Relaxed structures: CaGe on Ge(111)

The contact is strained to fit the semiconductor's face, in one or more orientations, and the learned potential PET-MAD chose the terminations. DFT then relaxed each cell, with the semiconductor's middle held.

A periodic cell with two interfaces (Ca36Ge164), relaxed in r2SCAN:
200
Lattice="8.0266 0 0 0 13.9025 0 1.8954 -6.6644 43.0294" pbc="T T T"
Ge 4.013 0 1.229
Ge 8.027 0 1.229
Ge 2.007 3.476 1.229
Ge 6.02 3.476 1.229
Ge 4.013 6.951 1.229
Ge 8.027 6.951 1.229
Ge 2.007 10.427 1.229
Ge 6.02 10.427 1.229
Ge 2.007 1.159 2.048
Ge 6.02 1.159 2.048
Ge 4.013 4.634 2.048
Ge 8.027 4.634 2.048
Ge 2.007 8.11 2.048
Ge 6.02 8.11 2.048
Ge 4.013 11.585 2.048
Ge 8.027 11.585 2.048
Ge 2.007 1.159 4.506
Ge 6.02 1.159 4.506
Ge 4.013 4.634 4.506
Ge 8.027 4.634 4.506
Ge 2.007 8.11 4.506
Ge 6.02 8.11 4.506
Ge 4.013 11.585 4.506
Ge 8.027 11.585 4.506
Ge 4.013 2.317 5.325
Ge 8.027 2.317 5.325
Ge 2.007 5.793 5.325
Ge 6.02 5.793 5.325
Ge 4.013 9.268 5.325
Ge 8.027 9.268 5.325
Ge 2.007 12.744 5.325
Ge 6.02 12.744 5.325
Ge 2.002 -1.151 7.781
Ge 6.016 -1.151 7.781
Ge 4.006 2.315 7.816
Ge 8.019 2.315 7.816
Ge 2 5.802 7.806
Ge 6.013 5.802 7.806
Ge 4.005 9.26 7.804
Ge 8.018 9.26 7.804
Ge 4.009 -0.013 8.601
Ge 8.022 -0.013 8.601
Ge 1.998 3.499 8.632
Ge 6.011 3.499 8.632
Ge 4.006 6.956 8.641
Ge 8.02 6.956 8.641
Ge 1.997 10.437 8.59
Ge 6.01 10.437 8.59
Ge 4.017 -0.016 11.055
Ge 8.03 -0.016 11.055
Ge 1.985 3.438 11.132
Ge 5.998 3.438 11.132
Ge 3.995 6.982 11.143
Ge 8.008 6.982 11.143
Ge 1.983 10.417 11.075
Ge 5.996 10.417 11.075
Ge 2.014 1.108 11.909
Ge 6.027 1.108 11.909
Ge 3.986 4.63 11.981
Ge 8 4.63 11.981
Ge 6.003 8.143 12.05
Ge 3.986 11.591 11.97
Ge 7.999 11.591 11.97
Ge 1.99 8.143 12.05
Ca 1.907 5.869 14.195
Ca 5.92 5.869 14.195
Ca 1.915 10.588 14.265
Ca 5.929 10.588 14.265
Ca 1.847 1.299 14.768
Ca 5.86 1.299 14.768
Ge 3.896 8.232 15.238
Ge 7.909 8.232 15.238
Ge 3.87 3.612 15.428
Ge 7.884 3.612 15.428
Ge 3.871 -1.005 15.457
Ge 7.885 -1.005 15.457
Ge 1.887 8.27 16.879
Ge 5.901 8.27 16.879
Ge 1.862 3.659 17.044
Ge 5.875 3.659 17.044
Ge 1.865 -1.046 17.061
Ge 5.878 -1.046 17.061
Ca 3.881 5.974 17.462
Ca 7.895 5.974 17.462
Ca 3.884 10.538 17.493
Ca 7.897 10.538 17.493
Ca 3.868 1.307 17.646
Ca 7.881 1.307 17.646
Ca 1.868 8.27 19.999
Ca 5.882 8.27 19.999
Ca 1.866 -1.033 20.079
Ca 5.88 -1.033 20.079
Ca 1.866 3.646 20.055
Ca 5.879 3.646 20.055
Ge 3.873 5.957 20.709
Ge 7.886 5.957 20.709
Ge 3.874 10.579 20.736
Ge 7.887 10.579 20.736
Ge 3.871 1.298 20.77
Ge 7.885 1.298 20.77
Ge 1.866 5.958 22.316
Ge 5.879 5.958 22.316
Ge 1.867 -3.321 22.351
Ge 5.881 -3.321 22.351
Ge 1.865 1.3 22.378
Ge 5.878 1.3 22.378
Ca 3.872 3.61 23.029
Ca 7.885 3.61 23.029
Ca 3.873 8.29 23.004
Ca 7.887 8.29 23.004
Ca 3.873 -1.013 23.086
Ca 7.886 -1.013 23.086
Ca 1.864 5.944 25.426
Ca 5.877 5.944 25.426
Ca 1.868 -3.285 25.578
Ca 5.881 -3.285 25.578
Ca 1.867 1.275 25.61
Ca 5.88 1.275 25.61
Ge 3.87 3.586 26.031
Ge 7.884 3.586 26.031
Ge 3.871 8.301 26.012
Ge 7.884 8.301 26.012
Ge 3.877 -1.019 26.194
Ge 7.891 -1.019 26.194
Ge 1.864 3.64 27.646
Ge 5.878 3.64 27.646
Ge 1.865 8.255 27.614
Ge 5.878 8.255 27.614
Ge 1.871 -0.982 27.835
Ge 5.884 -0.982 27.835
Ca 3.867 5.951 28.285
Ca 7.88 5.951 28.285
Ca 3.884 -3.342 28.785
Ca 7.897 -3.342 28.785
Ca 3.882 1.381 28.859
Ca 7.896 1.381 28.859
Ge 3.904 -0.9 30.988
Ge 7.917 -0.899 30.988
Ge 1.894 -4.348 31.071
Ge 5.907 -4.348 31.071
Ge 1.894 2.619 31.058
Ge 5.907 2.619 31.058
Ge 3.909 6.139 31.139
Ge 7.922 6.139 31.139
Ge 1.896 0.263 31.892
Ge 5.909 0.263 31.892
Ge 3.902 3.808 31.908
Ge 7.915 3.808 31.908
Ge 3.901 -3.173 31.965
Ge 7.915 -3.173 31.965
Ge 1.901 7.261 31.989
Ge 5.915 7.261 31.989
Ge 3.903 -3.196 34.446
Ge 7.916 -3.196 34.446
Ge 1.897 0.285 34.391
Ge 5.91 0.285 34.391
Ge 3.903 3.741 34.404
Ge 7.916 3.741 34.404
Ge 1.898 7.255 34.438
Ge 5.911 7.255 34.438
Ge 1.896 -2.018 35.228
Ge 5.909 -2.018 35.228
Ge 3.903 1.438 35.226
Ge 7.917 1.438 35.226
Ge 1.896 4.925 35.217
Ge 5.91 4.925 35.217
Ge 3.904 8.392 35.252
Ge 7.917 8.392 35.252
Ge 3.902 -5.506 37.705
Ge 7.915 -5.506 37.705
Ge 1.895 -2.03 37.705
Ge 5.909 -2.03 37.705
Ge 3.902 1.445 37.705
Ge 7.915 1.445 37.705
Ge 1.895 4.921 37.705
Ge 5.909 4.921 37.705
Ge 1.895 -4.347 38.524
Ge 5.909 -4.347 38.524
Ge 3.902 -0.872 38.524
Ge 7.915 -0.872 38.524
Ge 1.895 2.604 38.524
Ge 5.909 2.604 38.524
Ge 3.902 6.08 38.524
Ge 7.915 6.08 38.524
Ge 1.895 -4.347 40.981
Ge 5.909 -4.347 40.981
Ge 3.902 -0.872 40.981
Ge 7.915 -0.872 40.981
Ge 1.895 2.604 40.981
Ge 5.909 2.604 40.981
Ge 3.902 6.08 40.981
Ge 7.915 6.08 40.981
Ge 3.902 -3.189 41.801
Ge 7.915 -3.189 41.801
Ge 1.895 0.287 41.801
Ge 5.909 0.287 41.801
Ge 3.902 3.763 41.801
Ge 7.915 3.763 41.801
Ge 1.895 7.238 41.801
Ge 5.909 7.238 41.801

A periodic cell with two interfaces (Ca30Ge143), relaxed in r2SCAN:
173
Lattice="0 6.9512 0 -14.0466 -3.4756 0 -4.8658 0.5533 41.2599" pbc="T T T"
Ge -12.04 0 1.229
Ge -8.027 0 1.229
Ge -4.013 0 1.229
Ge -14.047 3.476 1.229
Ge -10.033 3.476 1.229
Ge -6.02 3.476 1.229
Ge -2.007 3.476 1.229
Ge -12.04 -2.317 2.048
Ge -14.047 1.159 2.048
Ge -10.033 1.159 2.048
Ge -6.02 1.159 2.048
Ge -2.007 1.158 2.048
Ge -8.027 4.634 2.048
Ge -4.013 4.634 2.048
Ge -12.04 -2.317 4.506
Ge -14.047 1.159 4.506
Ge -10.033 1.159 4.506
Ge -6.02 1.159 4.506
Ge -2.007 1.159 4.506
Ge -8.027 4.634 4.506
Ge -4.013 4.634 4.506
Ge -14.047 -1.159 5.325
Ge -10.033 -1.159 5.325
Ge -6.02 -1.159 5.325
Ge -12.04 2.317 5.325
Ge -8.027 2.317 5.325
Ge -4.013 2.317 5.325
Ge -2.007 5.793 5.325
Ge -10.05 -1.164 7.789
Ge -14.074 -1.144 7.811
Ge -6.015 -1.145 7.808
Ge -12.052 2.305 7.778
Ge -8.044 2.3 7.763
Ge -4.009 2.326 7.81
Ge -2.017 5.793 7.792
Ge -12.059 -0.01 8.633
Ge -8.04 -0.011 8.606
Ge -14.061 3.468 8.565
Ge -10.043 3.456 8.556
Ge -6.044 3.46 8.552
Ge -3.99 0.011 8.66
Ge -2.03 3.502 8.692
Ge -6.156 3.448 10.988
Ge -13.999 3.455 11.005
Ge -10.047 3.511 10.984
Ge -12.101 -0.065 11.111
Ge -8.02 -0.008 11.076
Ge -4 0.068 11.171
Ge -2.02 3.591 11.225
Ge -10.064 1.194 11.866
Ge -4.243 4.653 11.936
Ge -12.033 -2.463 11.986
Ge -6.022 1.148 12.01
Ge -1.851 1.252 11.976
Ge -8.097 4.631 11.954
Ge -14.029 1.224 12.125
Ca -7.388 2.676 14.118
Ca -2.546 6.02 14.136
Ca -12.089 -0.754 14.27
Ge -5.231 4.845 14.335
Ge -14.86 -2.049 14.373
Ge -10.079 1.413 14.369
Ca -8.167 -0.919 14.661
Ca -12.906 2.648 14.704
Ca -3.581 2.493 14.893
Ge -5.458 0.269 15.068
Ge -10.163 3.82 15.171
Ge -14.887 0.249 15.267
Ge -3.785 0.094 16.996
Ge -8.464 3.573 17.034
Ge -13.212 0.096 17.151
Ca -10.454 1.311 17.228
Ca -5.709 4.744 17.224
Ca -15.141 -2.235 17.344
Ca -6.633 1.203 17.816
Ca -11.326 4.656 17.913
Ge -8.518 -1.076 18.022
Ca -16.015 1.206 17.964
Ge -13.295 2.466 18.081
Ge -3.882 2.407 18.162
Ca -4.172 6.747 19.851
Ge -11.531 2.267 20.014
Ge -6.857 5.736 20.039
Ge -16.189 -1.214 20.091
Ca -8.781 3.534 20.218
Ca -13.503 0.078 20.317
Ca -9.785 -0.246 20.553
Ca -14.35 3.434 21.017
Ca -4.928 3.397 21.049
Ge -6.966 1.196 21.133
Ge -11.625 4.603 21.117
Ge -16.294 1.18 21.182
Ge -2.918 0.828 21.963
Ge -9.119 1.685 22.276
Ge -9.788 4.695 23.128
Ge -14.474 1.206 23.182
Ge -5.057 1.222 23.206
Ca -11.722 2.409 23.337
Ca -7.108 5.992 23.352
Ca -12.562 -1.19 23.88
Ca -16.277 -0.907 23.897
Ca -3.193 5.87 24.012
Ge -9.912 0.153 24.144
Ge -14.472 3.549 24.329
Ge -5.063 3.612 24.347
Ca -7.787 2.609 24.394
Ge -8.182 0.015 26.147
Ge -12.717 3.46 26.164
Ge -3.492 3.431 26.429
Ca -14.687 1.173 26.621
Ca -10.119 4.778 26.598
Ca -5.452 1.121 26.822
Ge -3.413 5.879 26.938
Ca -15.444 -2.426 27.116
Ca -10.864 1.29 27.065
Ge -8.219 2.46 27.084
Ca -6.238 4.633 27.105
Ge -12.964 2.876 29.103
Ge -10.891 -0.658 29.2
Ge -14.884 -0.515 29.226
Ge -4.83 2.874 29.303
Ge -6.903 6.45 29.264
Ge -17.014 2.8 29.404
Ge -8.802 2.784 29.461
Ge -12.867 0.525 30.127
Ge -10.914 3.996 30.071
Ge -14.929 4.065 30.123
Ge -16.886 0.489 30.244
Ge -6.826 4.1 30.232
Ge -8.921 0.451 30.254
Ge -4.928 0.572 30.256
Ge -12.886 0.591 32.614
Ge -14.903 4.033 32.62
Ge -10.904 4.01 32.587
Ge -8.891 0.544 32.687
Ge -16.91 0.561 32.685
Ge -4.866 0.583 32.702
Ge -6.863 4.049 32.685
Ge -12.89 -1.751 33.428
Ge -16.896 -1.757 33.479
Ge -14.895 1.714 33.463
Ge -10.889 1.713 33.474
Ge -6.886 1.718 33.482
Ge -8.9 5.173 33.465
Ge -4.861 5.202 33.488
Ge -16.906 -1.764 35.935
Ge -14.899 1.712 35.935
Ge -10.886 1.712 35.935
Ge -6.873 1.712 35.935
Ge -12.892 5.187 35.935
Ge -8.879 5.188 35.935
Ge -4.866 5.187 35.935
Ge -14.899 -0.605 36.754
Ge -10.886 -0.605 36.754
Ge -16.906 2.87 36.754
Ge -12.892 2.87 36.754
Ge -8.879 2.87 36.754
Ge -4.866 2.87 36.754
Ge -6.873 6.346 36.754
Ge -14.899 -0.605 39.212
Ge -10.886 -0.605 39.212
Ge -16.906 2.87 39.212
Ge -12.892 2.87 39.212
Ge -8.879 2.87 39.212
Ge -4.866 2.87 39.212
Ge -6.872 6.346 39.212
Ge -16.906 0.553 40.031
Ge -12.892 0.553 40.031
Ge -8.879 0.553 40.031
Ge -4.866 0.553 40.031
Ge -14.899 4.029 40.031
Ge -10.886 4.029 40.031
Ge -6.872 4.029 40.031
